Relaxed point defects in TiSi3O8 (P2)

Each is one defect in a periodic cell, named by the atoms that it adds and removes. Nearby atoms may have rearranged, and its site needn't be the most stable one. Unless it was free, the lattice is the bulk crystal's, which may come from another functional.

One O vacancy (O47Si18Ti6, charge +2), loosely relaxed in r2SCAN:
71
Lattice="0 -9.6776 0 9.1296 -4.8388 0.0502 0.0024 0 11.0493" pbc="T T T"
Ti 0.021 -5.025 0.044
O 1.266 -6.14 0.683
O 1.294 -1.092 0.674
O 5.78 -3.65 0.853
O 3.83 -10.433 1.194
O 8.387 -13.548 1.292
O 3.76 -5.678 1.32
O 8.769 -8.817 1.561
Si 2.39 -10.94 1.83
Si 6.973 -13.108 1.935
Si 2.333 -6.171 1.905
O 2.448 -2.822 2.268
O 7.053 -11.553 2.396
O 2.425 -7.677 2.455
O 7.494 -6.801 2.664
Si 8.157 -8.243 2.901
O 1.829 -5.206 3.134
O 2.017 -10.127 3.172
O 6.72 -4.327 3.28
O 7.105 -9.221 3.612
Si 2.02 -3.672 3.569
Si 2.124 -8.615 3.748
Si 6.877 -10.828 3.838
Si 6.861 -5.829 3.83
O 0.373 -3.134 4.035
O 5.425 -6.375 4.3
O 5.388 -11.153 4.389
O 0.762 -8.227 4.51
O 3.387 -8.519 4.747
O 3.037 -3.454 4.774
O 8.001 -11.275 4.881
O 7.959 -6.002 5.034
Ti 4.585 -7.427 5.529
Ti 4.512 -2.591 5.523
Si 0.008 -7.282 5.59
Si 9.044 -7.055 5.572
O 1.217 -1.503 6.087
O 1.059 -6.236 6.239
O 5.792 -3.609 6.309
O 5.823 -8.426 6.386
O 8.424 -8.109 6.611
O 3.685 -6.335 6.647
O 8.419 -13.029 6.776
O 3.763 -11.207 6.764
Si 2.277 -10.823 7.277
Si 2.254 -5.931 7.285
Si 7.07 -8.598 7.389
Si 6.987 -3.773 7.403
O 2.217 -9.245 7.636
O 2.296 -4.379 7.734
O 7.239 -10.137 7.86
O 7.047 -5.303 7.926
O 1.996 -6.802 8.636
O 1.936 -1.962 8.633
O 6.641 -12.537 8.713
O 6.764 -7.762 8.753
Si 1.942 -8.367 8.969
Si 2.088 -3.511 9.091
Si 6.788 -11.002 9.153
Si 6.724 -6.211 9.227
O 5.336 -10.443 9.725
O 0.554 -8.761 9.663
O 0.714 -3.97 9.824
O 5.287 -5.866 9.904
O 3.153 -8.66 10.071
O 3.322 -3.692 10.135
O 7.779 -10.795 10.411
O 7.829 -6.039 10.394
Ti 4.456 -9.47 10.886
Ti 9.078 -4.948 11.072
Ti 4.537 -4.672 11.063

One O vacancy (O47Si18Ti6, charge +1, atomic moments summing to 0.7 μB), loosely relaxed in r2SCAN:
71
Lattice="0 -9.6776 0 9.1296 -4.8388 0.0502 0.0024 0 11.0493" pbc="T T T"
Ti 0.019 -5.026 0.038
O 1.26 -6.143 0.687
O 1.34 -1.057 0.696
O 5.784 -3.669 0.848
O 8.388 -13.558 1.303
O 3.753 -5.663 1.314
O 3.876 -10.478 1.385
O 8.778 -8.831 1.578
Si 6.97 -13.121 1.929
Si 2.418 -10.939 1.882
Si 2.337 -6.184 1.896
O 2.389 -2.838 2.286
O 7.04 -11.569 2.395
O 2.422 -7.689 2.451
O 7.485 -6.804 2.67
Si 8.132 -8.254 2.895
O 1.83 -5.233 3.144
O 1.949 -10.142 3.22
O 6.705 -4.338 3.278
O 7.068 -9.223 3.6
Si 1.997 -3.697 3.58
Si 2.114 -8.621 3.743
Si 6.846 -10.83 3.823
Si 6.852 -5.836 3.836
O 0.354 -3.149 4.049
O 5.425 -6.383 4.335
O 5.37 -11.172 4.396
O 0.759 -8.188 4.493
O 3.378 -8.524 4.747
O 3.019 -3.47 4.784
O 7.982 -11.254 4.866
O 7.962 -5.995 5.029
Ti 4.497 -2.603 5.536
Ti 4.571 -7.443 5.551
Si 0 -7.249 5.566
Si 9.046 -7.048 5.569
O 1.198 -1.477 6.112
O 1.04 -6.182 6.2
O 5.786 -3.608 6.328
O 5.818 -8.438 6.401
O 8.425 -8.117 6.586
O 3.654 -6.342 6.647
O 8.427 -13.026 6.731
O 3.74 -11.201 6.75
Si 2.27 -10.79 7.296
Si 2.222 -5.91 7.271
Si 7.084 -8.612 7.388
Si 7.015 -3.779 7.393
O 2.232 -9.22 7.67
O 2.293 -4.354 7.714
O 7.292 -10.147 7.842
O 7.094 -5.315 7.894
O 1.906 -6.764 8.605
O 1.934 -1.952 8.64
O 6.722 -12.559 8.708
O 6.815 -7.75 8.732
Si 1.982 -8.319 9.017
Si 6.797 -11.008 9.139
Si 2.089 -3.503 9.087
Si 6.764 -6.208 9.212
O 5.351 -10.511 9.63
O 0.572 -8.755 9.675
O 0.72 -3.964 9.822
O 5.327 -5.805 9.852
O 3.173 -8.496 10.09
O 3.328 -3.697 10.118
O 7.826 -10.819 10.383
O 7.866 -6.032 10.379
Ti 4.369 -9.624 10.867
Ti 4.544 -4.682 11.044
Ti 9.114 -4.943 11.076

One interstitial O atom (O49Si18Ti6, charge -2), loosely relaxed in r2SCAN:
73
Lattice="0 -9.6776 0 9.1296 -4.8388 0.0502 0.0024 0 11.0493" pbc="T T T"
Ti 0.408 -9.868 0.134
Ti 4.235 -9.546 0.072
O 2.312 -9.514 0.671
O 1.196 -6.006 0.805
O 5.985 -3.754 0.837
O 1.017 -1.75 0.937
O 5.46 -8.518 1.03
O 4.017 -10.976 1.237
O 8.109 -8.864 1.199
O 3.741 -5.561 1.258
O 8.606 -13.666 1.406
Si 2.413 -10.944 1.739
Si 7.161 -13.235 1.938
Si 2.354 -6.072 1.931
Si 6.764 -8.389 1.956
O 7.178 -11.673 2.377
O 6.99 -6.856 2.428
O 2.543 -7.545 2.526
O 2.578 -2.76 2.538
O 2.029 -10.066 3.147
O 1.888 -5.18 3.2
O 6.642 -9.279 3.328
O 6.798 -4.403 3.297
Si 6.807 -10.84 3.71
Si 2.129 -8.573 3.702
Si 6.807 -5.953 3.75
Si 2.087 -3.664 3.727
O 5.415 -11.346 4.36
O 0.755 -8.075 4.437
O 5.381 -6.327 4.419
O 0.695 -3.215 4.426
O 8.005 -11.04 4.782
O 3.336 -8.493 4.799
O 7.987 -6.202 4.832
O 3.257 -3.71 4.867
Si 9.113 -11.946 5.532
Ti 4.517 -7.393 5.595
Si 9.092 -7.128 5.567
Ti 4.534 -2.669 5.575
O 1.022 -6.083 6.183
O 1.045 -1.343 6.253
O 5.797 -3.689 6.378
O 5.766 -8.309 6.511
O 8.379 -12.854 6.66
O 3.67 -11.205 6.685
O 8.378 -8.083 6.663
O 3.615 -6.264 6.667
Si 2.247 -10.717 7.294
Si 2.184 -5.832 7.28
Si 7.048 -13.391 7.41
Si 7.046 -8.506 7.479
O 2.298 -9.136 7.596
O 2.269 -4.274 7.711
O 7.111 -10.058 7.915
O 7.269 -5.222 7.934
O 1.879 -6.711 8.592
O 6.621 -12.486 8.679
O 1.995 -1.866 8.679
O 6.9 -7.629 8.823
Si 2.14 -8.274 9
Si 2.109 -3.43 9.104
Si 6.67 -10.956 9.214
Si 6.956 -6.078 9.299
O 0.8 -8.8 9.701
O 3.521 -8.38 9.802
O 0.739 -3.915 9.799
O 5.291 -10.497 9.863
O 5.48 -5.664 9.863
O 3.385 -3.663 10.07
O 7.893 -10.892 10.276
O 8.074 -5.868 10.402
Ti 4.627 -4.598 11.045
Ti 9.079 -9.822 11.086

One interstitial O atom (O49Si18Ti6, charge -1, atomic moments summing to 0.9 μB), loosely relaxed in r2SCAN:
73
Lattice="0 -9.6776 0 9.1296 -4.8388 0.0502 0.0024 0 11.0493" pbc="T T T"
Ti 0.302 -9.79 0.045
Ti 4.292 -9.568 0.065
O 2.217 -9.611 0.596
O 1.193 -6.001 0.808
O 5.937 -3.736 0.843
O 1.166 -1.68 0.834
O 5.533 -8.542 0.966
O 8.18 -8.812 1.212
O 3.742 -5.598 1.265
O 8.557 -13.646 1.351
O 4.039 -10.883 1.359
Si 7.117 -13.212 1.936
Si 6.807 -8.378 1.946
Si 2.352 -6.106 1.929
Si 2.465 -1.318 1.854
O 7.167 -11.654 2.369
O 2.497 -7.624 2.442
O 6.994 -6.838 2.407
O 2.529 -2.832 2.522
O 2.013 -10.088 3.17
O 1.924 -5.247 3.239
O 6.661 -9.264 3.312
O 6.816 -4.394 3.291
Si 6.808 -10.825 3.713
Si 2.114 -8.571 3.701
Si 6.823 -5.946 3.745
Si 2.093 -3.726 3.762
O 5.408 -11.322 4.353
O 0.74 -8.076 4.421
O 5.397 -6.314 4.414
O 0.708 -3.24 4.44
O 8.001 -11.042 4.785
O 3.326 -8.454 4.776
O 8.014 -6.209 4.811
O 3.28 -3.701 4.869
Si 9.11 -11.948 5.535
Ti 4.521 -7.37 5.586
Si 9.104 -7.134 5.573
Ti 4.546 -2.644 5.585
O 1.033 -6.095 6.185
O 1.056 -1.344 6.263
O 5.806 -3.671 6.379
O 5.758 -8.316 6.49
O 8.391 -12.861 6.67
O 3.679 -11.186 6.703
O 8.376 -8.085 6.663
O 3.632 -6.245 6.671
Si 2.252 -10.716 7.314
Si 2.196 -5.816 7.273
Si 7.053 -13.395 7.411
Si 7.037 -8.523 7.456
O 2.304 -9.136 7.655
O 2.261 -4.258 7.709
O 7.091 -10.074 7.901
O 7.265 -5.231 7.935
O 1.914 -6.683 8.605
O 6.628 -12.502 8.694
O 1.999 -1.856 8.704
O 6.88 -7.658 8.812
Si 2.133 -8.237 9.022
Si 2.111 -3.427 9.109
Si 6.671 -10.968 9.203
Si 6.931 -6.109 9.273
O 0.739 -8.699 9.702
O 0.743 -3.904 9.816
O 5.273 -10.512 9.857
O 3.46 -8.362 9.924
O 5.477 -5.692 9.872
O 3.384 -3.671 10.084
O 7.862 -10.874 10.293
O 8.069 -5.916 10.38
Ti 4.613 -4.629 11.046
Ti 9.081 -9.823 11.081

One interstitial Ti atom (O48Si18Ti7, charge +4), loosely relaxed in r2SCAN:
73
Lattice="0 -9.6776 0 9.1296 -4.8388 0.0502 0.0024 0 11.0493" pbc="T T T"
O 1.357 -5.769 0.662
O 1.129 -1.308 0.747
O 5.839 -3.745 0.874
O 8.074 -8.704 1.003
O 3.709 -10.747 1.135
O 8.493 -13.575 1.285
O 5.359 -8.499 1.46
O 3.881 -5.788 1.603
Si 2.291 -1.456 1.835
Si 7.077 -13.142 1.907
Si 2.216 -6.013 1.945
Si 6.965 -8.432 2.069
O 7.13 -11.583 2.32
O 2.479 -7.618 2.304
O 2.344 -2.961 2.395
O 6.707 -6.843 2.493
Ti 4.574 -7.228 2.663
O 2.023 -10.116 3.106
O 1.817 -5.292 3.309
O 6.819 -4.345 3.281
O 6.988 -9.257 3.435
Si 2.17 -8.626 3.619
Si 6.96 -10.868 3.775
Si 6.837 -5.831 3.841
Si 2.031 -3.731 3.794
O 3.761 -8.326 4.141
O 5.269 -6.308 4.287
O 5.509 -11.231 4.366
O 0.693 -3.173 4.481
O 1.091 -8.094 4.633
O 8.178 -11.238 4.748
O 3.335 -3.672 4.728
O 7.959 -6.216 4.878
Ti 4.607 -2.634 5.51
Si 0.093 -7.208 5.616
Si 0.005 -2.24 5.611
Ti 4.549 -7.453 5.694
O 5.856 -3.728 6.244
O 1.094 -1.252 6.272
O 5.896 -8.3 6.383
O 1.024 -6.152 6.41
O 3.738 -11.138 6.577
O 8.455 -13.053 6.669
O 3.625 -6.407 6.722
O 8.448 -7.996 6.797
Si 2.348 -10.695 7.277
Si 7.047 -3.823 7.342
Si 2.232 -5.88 7.438
Si 7.106 -8.547 7.482
O 2.483 -9.108 7.663
O 7.155 -10.12 7.808
O 2.449 -4.325 7.796
O 7.101 -5.348 7.896
O 6.661 -12.576 8.624
O 2.171 -1.841 8.668
O 6.674 -7.755 8.831
O 2.069 -6.749 8.795
Si 6.844 -11.057 9.096
Si 2.135 -8.342 9.07
Si 2.167 -3.391 9.099
Si 6.705 -6.183 9.222
O 0.737 -8.876 9.66
O 0.699 -3.791 9.673
O 5.242 -5.735 9.844
O 5.524 -10.528 9.903
O 8.071 -10.947 10.153
O 3.308 -8.628 10.196
O 3.276 -3.664 10.283
O 7.744 -5.979 10.434
Ti 9.11 -9.73 10.92
Ti 4.497 -9.641 11.036
Ti 9.121 -5.007 11.033
Ti 4.557 -4.638 11.065

One interstitial Ti atom (O48Si18Ti7, charge +3, atomic moments summing to 0.9 μB), loosely relaxed in r2SCAN:
73
Lattice="0 -9.6776 0 9.1296 -4.8388 0.0502 0.0024 0 11.0493" pbc="T T T"
Ti 4.551 -4.652 0.028
O 1.31 -5.805 0.669
O 1.136 -1.288 0.754
O 5.841 -3.747 0.881
O 8.132 -8.707 1.013
O 3.708 -10.731 1.152
O 8.484 -13.572 1.28
O 5.436 -8.517 1.358
O 3.835 -5.754 1.512
Si 7.071 -13.148 1.919
Si 2.226 -6.033 1.922
Si 2.291 -1.429 1.855
Si 6.98 -8.41 2.036
O 7.125 -11.587 2.322
O 2.436 -7.629 2.309
O 2.334 -2.942 2.393
O 6.802 -6.829 2.477
Ti 4.584 -7.241 2.65
O 2.016 -10.104 3.128
O 1.827 -5.29 3.286
O 6.843 -4.343 3.296
O 6.992 -9.248 3.406
Si 2.168 -8.605 3.641
Si 6.951 -10.847 3.762
Si 6.863 -5.848 3.827
Si 2.036 -3.739 3.777
O 3.705 -8.314 4.247
O 5.336 -6.299 4.344
O 5.5 -11.215 4.359
O 0.706 -3.193 4.492
O 1.036 -8.101 4.623
O 3.341 -3.663 4.711
O 8.153 -11.217 4.759
O 7.997 -6.204 4.876
Ti 4.602 -2.622 5.5
Si 0.072 -7.202 5.61
Si 0.012 -2.25 5.609
Ti 4.58 -7.417 5.676
O 5.84 -3.705 6.256
O 1.098 -1.269 6.288
O 5.885 -8.352 6.378
O 1.008 -6.155 6.412
O 3.736 -11.149 6.592
O 8.437 -13.039 6.677
O 3.616 -6.397 6.717
O 8.444 -8.007 6.791
Si 2.348 -10.702 7.293
Si 7.033 -3.816 7.347
Si 2.232 -5.889 7.428
Si 7.093 -8.561 7.464
O 2.471 -9.123 7.687
O 7.163 -10.13 7.819
O 2.433 -4.33 7.792
O 7.088 -5.345 7.888
O 6.649 -12.58 8.636
O 2.171 -1.853 8.681
O 6.677 -7.757 8.814
O 2.062 -6.751 8.79
Si 6.836 -11.059 9.108
Si 2.141 -8.34 9.086
Si 2.162 -3.407 9.103
Si 6.7 -6.188 9.215
O 0.74 -8.865 9.678
O 0.694 -3.798 9.672
O 5.246 -5.743 9.841
O 5.516 -10.529 9.905
O 8.063 -10.967 10.159
O 3.316 -8.615 10.203
O 3.274 -3.679 10.278
O 7.758 -5.981 10.41
Ti 9.108 -9.746 10.92
Ti 9.117 -5.003 11.039
Ti 4.511 -9.626 11.057

One interstitial Si atom (O48Si19Ti6, charge +4), loosely relaxed in r2SCAN:
73
Lattice="0 -9.6776 0 9.1296 -4.8388 0.0502 0.0024 0 11.0493" pbc="T T T"
Ti 4.098 -9.85 0.105
Ti 4.614 -4.661 0.101
O 2.015 -10.499 0.55
O 1.083 -5.886 0.782
O 7.927 -8.784 0.936
O 5.835 -3.659 1.023
O 8.514 -13.758 1.176
O 3.692 -5.71 1.283
O 5.227 -8.825 1.6
Si 7.168 -13.238 1.916
Si 6.819 -8.299 1.919
Si 2.246 -6.12 1.869
O 3.894 -10.692 2.11
Si 2.253 -1.359 2.079
O 2.222 -7.705 2.288
O 1.905 -2.885 2.33
O 7.354 -11.659 2.362
O 6.992 -6.797 2.39
Si 4.852 -9.716 3.084
O 1.62 -10.084 3.23
O 6.665 -9.283 3.337
O 1.891 -5.332 3.253
O 7.016 -4.357 3.332
Si 2.075 -8.581 3.617
Si 7.087 -10.899 3.736
Si 1.942 -3.793 3.711
Si 6.918 -5.906 3.772
O 3.799 -8.785 4.042
O 5.425 -11.027 4.128
O 5.444 -6.255 4.373
O 3.361 -3.474 4.447
O 0.705 -3.401 4.639
O 1.228 -7.953 4.813
O 8.056 -6.311 4.816
O 8.153 -11.146 4.855
Ti 4.521 -7.333 5.425
Ti 4.527 -2.584 5.449
Si 9.061 -7.23 5.699
Si 0.114 -7.131 5.727
O 5.842 -3.536 6.185
O 3.47 -6.262 6.347
O 5.647 -8.249 6.403
O 0.98 -1.414 6.404
O 3.625 -11.152 6.499
O 0.9 -6.025 6.583
O 8.401 -12.965 6.718
O 8.248 -8.169 6.732
Si 2.259 -10.721 7.307
Si 2.294 -5.766 7.356
Si 6.977 -3.748 7.356
Si 6.868 -8.551 7.464
O 2.398 -9.122 7.618
O 7.049 -5.289 7.826
O 2.532 -4.225 7.768
O 6.69 -10.107 7.863
O 6.49 -12.57 8.653
O 2.364 -6.673 8.702
O 2.224 -1.802 8.745
O 6.686 -7.702 8.822
Si 2.251 -8.245 8.982
Si 2.269 -3.383 9.15
Si 6.607 -11.053 9.175
Si 6.873 -6.144 9.199
O 0.838 -8.601 9.691
O 0.836 -3.835 9.758
O 5.568 -5.694 10.042
O 7.932 -10.893 10.07
O 3.43 -8.652 10.08
O 8.213 -5.999 10.13
O 5.314 -10.675 10.187
O 3.444 -3.597 10.25
Ti 0.274 -9.791 10.88
Ti 9.058 -9.775 10.902

O in place of one Ti atom (O49Si18Ti5, charge +2, atomic moments summing to 1.7 μB), loosely relaxed in r2SCAN:
72
Lattice="0 -9.6776 0 9.1296 -4.8388 0.0502 0.0024 0 11.0493" pbc="T T T"
Ti 4.576 -9.569 0.034
Ti 9.075 -5.021 0.089
O 5.889 -8.545 0.775
O 1.204 -1.215 0.818
O 8.687 -8.53 0.888
O 5.616 -3.776 0.911
O 1.055 -6.448 1.035
O 3.649 -5.839 1.165
O 8.271 -13.619 1.285
O 3.77 -10.571 1.294
Si 7.144 -8.378 1.746
Si 2.361 -1.402 1.93
Si 6.845 -13.273 1.963
Si 2.391 -6.314 2.042
O 7.32 -6.861 2.248
O 6.892 -11.739 2.422
O 2.467 -2.953 2.367
O 2.55 -7.838 2.498
O 7.106 -9.296 3.066
O 1.993 -10.248 3.28
O 2.086 -5.334 3.288
O 6.67 -4.532 3.278
Si 6.886 -6.094 3.636
Si 6.922 -10.776 3.711
Si 2.22 -3.772 3.746
Si 2.128 -8.732 3.802
O 5.473 -6.653 4.203
O 0.753 -8.171 4.411
O 5.524 -10.978 4.515
O 0.866 -3.3 4.495
O 8.144 -11.075 4.718
O 8.066 -6.299 4.711
O 3.503 -3.576 4.721
O 3.316 -8.595 4.889
Ti 4.568 -7.476 5.546
Si 0.064 -7.166 5.472
Si 0.028 -2.317 5.478
Ti 4.637 -2.457 5.621
O 1.15 -6.227 6.208
O 1.039 -1.289 6.208
O 5.809 -8.488 6.378
O 8.474 -12.906 6.648
O 8.414 -8.024 6.677
O 3.733 -6.301 6.671
O 5.853 -3.287 6.652
O 3.586 -11.256 6.787
Si 2.284 -5.96 7.323
Si 2.147 -10.798 7.362
Si 7.055 -8.485 7.401
Si 7.187 -13.265 7.525
O 2.277 -9.259 7.814
O 2.158 -4.415 7.82
O 7.194 -5.142 7.948
O 7.282 -9.989 7.965
O 6.614 -7.578 8.668
O 2.053 -6.818 8.682
O 1.739 -2.003 8.684
O 7.198 -12.39 8.916
Si 1.841 -3.545 9.139
Si 2.119 -8.357 9.154
Si 6.682 -6.053 9.185
Si 6.927 -10.849 9.257
O 0.161 -3.801 9.61
O 5.228 -5.553 9.728
O 5.471 -10.672 9.916
O 0.738 -8.768 9.882
O 3.371 -8.602 10.163
O 2.86 -3.798 10.346
O 7.75 -5.991 10.394
O 7.722 -10.247 10.681
O 8.983 -9.465 10.87
Ti 4.349 -4.665 11.028

O in place of one Ti atom (O49Si18Ti5, charge -2), loosely relaxed in r2SCAN:
72
Lattice="0 -9.6776 0 9.1296 -4.8388 0.0502 0.0024 0 11.0493" pbc="T T T"
Ti 0.231 -9.771 0.057
Ti 4.473 -4.749 0.095
Ti 8.735 -9.662 0.219
O 7.053 -8.733 0.615
O 0.924 -6.043 0.722
O 1.344 -1.129 0.938
O 5.672 -3.78 1.064
O 8.342 -13.554 1.18
O 3.532 -5.857 1.168
O 3.984 -10.468 1.683
Si 2.075 -6.241 1.819
Si 6.991 -13.144 1.952
O 9.032 -8.83 1.971
Si 2.572 -10.967 2.052
Si 7.495 -8.344 2.106
O 2.088 -7.784 2.317
O 7.09 -11.592 2.385
O 7.288 -6.761 2.432
O 2.443 -2.895 2.393
O 1.901 -5.365 3.192
O 6.913 -4.326 3.344
O 1.897 -10.188 3.39
O 6.778 -9.159 3.353
Si 1.995 -3.807 3.625
Si 6.8 -10.734 3.73
Si 1.994 -8.615 3.704
Si 6.946 -5.889 3.747
O 5.477 -6.289 4.289
O 5.415 -11.197 4.426
O 0.679 -8.129 4.528
O 0.705 -3.288 4.464
O 3.296 -8.299 4.629
O 3.255 -3.712 4.685
O 8.005 -11.029 4.793
O 8.056 -6.168 4.887
Ti 4.517 -7.273 5.447
Ti 4.491 -2.679 5.462
Si 9.043 -11.974 5.589
Si 9.104 -7.182 5.589
O 0.976 -6.208 6.335
O 5.721 -3.737 6.27
O 5.671 -8.259 6.431
O 1.028 -1.439 6.353
O 3.614 -6.121 6.51
O 8.306 -8.142 6.616
O 8.27 -12.874 6.691
O 3.628 -11.387 6.713
Si 2.225 -5.89 7.303
Si 6.945 -8.515 7.398
Si 6.905 -3.728 7.366
Si 2.248 -1.212 7.382
O 2.371 -9.309 7.696
O 6.982 -10.065 7.836
O 2.113 -4.377 7.844
O 7.11 -5.229 7.908
O 6.475 -12.488 8.623
O 2.262 -6.849 8.603
O 6.811 -7.643 8.743
O 1.948 -1.98 8.774
Si 2.483 -8.388 9.031
Si 6.541 -10.947 9.141
Si 1.959 -3.536 9.241
Si 6.885 -6.122 9.255
O 4.9 -10.7 9.407
O 4.037 -8.425 9.612
O 1.308 -8.771 10.04
O 5.506 -5.692 9.987
O 0.567 -3.88 9.961
O 8.158 -5.912 10.213
O 3.248 -3.823 10.181
O 7.634 -10.851 10.287
O 4.351 -9.713 10.351

O in place of one Ti atom (O49Si18Ti5, charge +1, atomic moments summing to 0.8 μB), loosely relaxed in r2SCAN:
72
Lattice="0 -9.6776 0 9.1296 -4.8388 0.0502 0.0024 0 11.0493" pbc="T T T"
Ti 4.565 -9.565 0.036
Ti 9.074 -5.022 0.09
O 5.879 -8.543 0.783
O 1.208 -1.218 0.82
O 8.673 -8.518 0.883
O 5.636 -3.772 0.899
O 1.051 -6.398 1.026
O 3.666 -5.83 1.19
O 8.285 -13.626 1.29
O 3.77 -10.575 1.293
Si 7.135 -8.382 1.754
Si 2.358 -1.403 1.934
Si 6.861 -13.273 1.959
Si 2.37 -6.299 2.028
O 7.314 -6.866 2.257
O 6.903 -11.741 2.421
O 2.468 -2.951 2.376
O 2.538 -7.831 2.484
O 7.098 -9.304 3.069
O 1.999 -10.24 3.281
O 2.095 -5.338 3.299
O 6.674 -4.532 3.274
Si 6.888 -6.089 3.645
Si 6.912 -10.788 3.715
Si 2.127 -8.716 3.789
Si 2.224 -3.782 3.754
O 5.476 -6.645 4.212
O 0.749 -8.17 4.408
O 5.511 -10.982 4.508
O 0.858 -3.305 4.484
O 8.132 -11.076 4.73
O 8.074 -6.294 4.712
O 3.507 -3.574 4.723
O 3.317 -8.582 4.873
Ti 4.568 -7.475 5.546
Si 0.06 -7.167 5.472
Si 0.039 -2.319 5.474
Ti 4.633 -2.456 5.62
O 1.147 -6.23 6.211
O 1.05 -1.295 6.208
O 5.812 -8.487 6.366
O 5.857 -3.299 6.642
O 8.48 -12.914 6.652
O 8.416 -8.02 6.676
O 3.734 -6.303 6.677
O 3.611 -11.256 6.808
Si 2.284 -5.97 7.324
Si 2.164 -10.8 7.354
Si 7.052 -8.475 7.394
Si 7.183 -13.267 7.52
O 2.288 -9.261 7.806
O 2.159 -4.425 7.827
O 7.281 -9.983 7.959
O 7.191 -5.139 7.961
O 6.616 -7.578 8.666
O 2.043 -6.829 8.681
O 1.752 -2.008 8.68
O 7.191 -12.381 8.908
Si 2.101 -8.372 9.147
Si 1.851 -3.548 9.143
Si 6.921 -10.842 9.249
Si 6.682 -6.058 9.196
O 0.165 -3.793 9.606
O 5.225 -5.567 9.738
O 5.467 -10.661 9.911
O 0.724 -8.793 9.863
O 3.352 -8.612 10.167
O 2.87 -3.8 10.348
O 7.75 -5.997 10.402
O 7.711 -10.235 10.673
O 8.977 -9.457 10.869
Ti 4.358 -4.676 11.047

O in place of one Ti atom (O49Si18Ti5, charge -1, atomic moments summing to 0.8 μB), loosely relaxed in r2SCAN:
72
Lattice="0 -9.6776 0 9.1296 -4.8388 0.0502 0.0024 0 11.0493" pbc="T T T"
Ti 0.17 -9.744 0.014
Ti 4.464 -4.747 0.107
Ti 8.746 -9.673 0.207
O 7.064 -8.76 0.641
O 0.932 -6.057 0.713
O 1.264 -1.18 0.908
O 5.646 -3.749 1.084
O 8.319 -13.541 1.151
O 3.54 -5.866 1.182
O 3.843 -10.513 1.51
Si 2.078 -6.246 1.814
O 9.07 -8.805 1.942
Si 6.979 -13.135 1.956
Si 7.532 -8.337 2.115
Si 2.374 -1.343 2.053
O 2.091 -7.794 2.318
O 7.104 -11.582 2.386
O 7.323 -6.753 2.429
O 2.481 -2.898 2.441
O 1.899 -5.381 3.196
O 6.937 -4.324 3.338
O 1.942 -10.172 3.382
O 6.825 -9.158 3.367
Si 6.827 -10.733 3.743
Si 1.998 -8.583 3.726
Si 6.961 -5.888 3.745
Si 2.002 -3.843 3.667
O 5.382 -11.177 4.341
O 5.489 -6.287 4.278
O 0.678 -8.142 4.548
O 0.709 -3.287 4.462
O 3.307 -8.305 4.634
O 3.262 -3.726 4.706
O 7.995 -11.055 4.83
O 8.069 -6.168 4.887
Ti 4.534 -7.263 5.447
Ti 4.497 -2.654 5.444
Si 9.049 -11.988 5.626
Si 9.105 -7.186 5.599
O 5.745 -3.692 6.221
O 1.044 -1.447 6.349
O 5.685 -8.256 6.416
O 0.992 -6.227 6.36
O 3.628 -6.119 6.516
O 8.316 -8.146 6.629
O 8.281 -12.883 6.734
O 3.647 -11.375 6.712
Si 2.247 -5.9 7.323
Si 6.947 -8.518 7.397
Si 6.886 -3.718 7.361
Si 2.258 -1.221 7.383
O 2.371 -9.316 7.703
O 6.968 -10.071 7.828
O 7.045 -5.233 7.877
O 2.132 -4.389 7.864
O 6.42 -12.484 8.616
O 2.303 -6.865 8.621
O 6.794 -7.649 8.743
O 1.961 -1.983 8.779
Si 2.484 -8.407 9.033
Si 6.544 -10.949 9.134
Si 6.837 -6.12 9.225
Si 1.956 -3.539 9.25
O 4.903 -10.658 9.476
O 4.049 -8.447 9.621
O 5.479 -5.692 9.988
O 0.553 -3.873 9.952
O 1.322 -8.783 10.06
O 8.126 -5.872 10.165
O 3.227 -3.809 10.224
O 7.64 -10.867 10.274
O 4.542 -9.59 10.373

O in place of one Si atom (O49Si17Ti6, charge +2), loosely relaxed in r2SCAN:
72
Lattice="0 -9.6776 0 9.1296 -4.8388 0.0502 0.0024 0 11.0493" pbc="T T T"
Ti 0.026 -5.025 0.055
O 0.949 -1.182 0.733
O 1.247 -6.096 0.831
O 5.699 -8.556 0.961
O 5.703 -3.696 0.978
O 8.279 -13.595 1.124
O 3.548 -10.604 1.133
O 3.828 -5.783 1.164
O 8.329 -8.805 1.305
Si 2.155 -1.344 1.839
Si 2.432 -6.216 1.914
Si 6.966 -13.152 1.985
Si 6.94 -8.33 1.979
O 2.191 -2.891 2.293
O 7.06 -11.594 2.382
O 2.575 -7.742 2.394
O 7.09 -6.765 2.368
O 1.883 -10.12 3.161
O 2.081 -5.302 3.21
O 6.865 -4.364 3.336
O 6.711 -9.178 3.357
Si 6.888 -10.735 3.748
Si 2.188 -8.627 3.702
Si 2.092 -3.747 3.667
Si 6.915 -5.934 3.76
O 0.855 -8.04 4.413
O 5.507 -6.378 4.425
O 0.8 -3.317 4.534
O 5.605 -11.241 4.58
O 3.418 -3.529 4.573
O 8.193 -10.925 4.681
O 3.435 -8.574 4.734
O 8.139 -6.219 4.778
Si 0.104 -7.034 5.414
Ti 4.591 -7.434 5.568
Ti 4.621 -2.681 5.592
Si 0.05 -2.302 5.556
O 1.095 -6.078 6.228
O 1.135 -1.371 6.324
O 5.82 -3.806 6.425
O 8.358 -12.749 6.524
O 3.661 -6.322 6.617
O 3.738 -11.292 6.743
O 5.778 -8.25 6.676
O 8.412 -8.019 6.736
Si 7.14 -13.403 7.349
Si 2.27 -5.895 7.31
Si 2.335 -10.805 7.387
Si 7.106 -8.468 7.533
O 2.399 -9.233 7.763
O 7.762 -5.164 7.8
O 2.372 -4.348 7.765
O 7.232 -10.003 8.046
O 1.984 -6.789 8.639
O 6.759 -12.524 8.663
O 2.124 -1.952 8.78
Si 2.127 -8.334 9.089
O 6.967 -7.867 9.109
Si 2.224 -3.525 9.156
Si 6.784 -11.019 9.259
O 6.494 -6.157 9.28
O 5.173 -6.005 9.298
O 0.719 -8.837 9.758
O 5.352 -10.598 9.862
O 0.876 -3.946 9.928
O 3.527 -3.857 10.106
O 3.324 -8.486 10.167
O 7.925 -10.933 10.388
O 6.96 -5.726 10.545
Ti 8.924 -5.012 10.937
Ti 4.73 -4.813 11.024
Ti 4.495 -9.543 11.068
